Orthorhombic Ra2Be4AsP3 from first principles

Ra2Be4AsP3 was derived from RaBe2P2 (I4/mmm; itself a constructed crystal) by replacing 25% of the P by As in an ordered pattern.

How was it computed?
Structure relaxed by HSE06 in a DFT program. Relaxed separately: r2SCAN and the machine-learned potential PET-MAD-S 1.6.

Computing times, on virtual CPUs of a shared Intel Xeon server
Method | k-points | One run
HSE06 | 3×3×3 | 6 min on 1 CPU
r2SCAN | 5×5×5 | 3.3 min on 1 CPU
PET-MAD-S 1.6 | n/a | under 1 s on 1 CPU
One run is the wall time to compute the 10-atom cell from scratch, at fixed geometry with those k-points, plus any analysis of its bands, orbitals and charges, which differs between methods. Semilocal runs correct the energies, forces and stresses of HSE06 for a coarse k-mesh, and a single run's time leaves them out.

Spin-orbit coupling is left out of the properties listed below, though the crystal holds Ra. The formation energy's elemental references include orthorhombic P. The HSE06 k-mesh is coarse, which can put its gap about 0.05 eV off.

Where are the atoms?
The crystal is orthorhombic (Amm2). Its primitive cell in extended XYZ format, in Å:
10
Lattice="-3.8101 -3.8101 0 -3.8088 3.8088 0 -1.9044 1.9044 -6.5773" pbc="T T T"
Be -5.711 -0.044 -3.307
Be -1.908 0.043 -3.307
Be -3.766 1.901 -3.307
Be -3.853 -1.903 -3.307
As -5.714 1.904 -2.015
P -1.904 1.904 -2.069
P -3.809 -0.001 -4.525
P -3.809 3.809 -4.53
Ra -1.904 1.904 -6.564
Ra -5.714 1.904 -6.534

What does the calculation predict?
Property | Method and value
Band gap (eV) | HSE06 gives 0.94, r2SCAN gives 0.67
Formation energy (eV/atom) | HSE06 gives −0.735, r2SCAN gives −0.770, PET-MAD-S 1.6 gives −0.757
Volume per atom (Å³) | HSE06 gives 19.09, r2SCAN gives 19.36, PET-MAD-S 1.6 gives 19.64
Bulk modulus (GPa) | PET-MAD-S 1.6 gives 60

In HSE06 the gap is indirect. PBEsol in a DFT program disagrees on the band gap, giving 0.22 eV.

What is known of its stability?
At 0 K, HSE06 finds no imaginary vibration at the zone centre.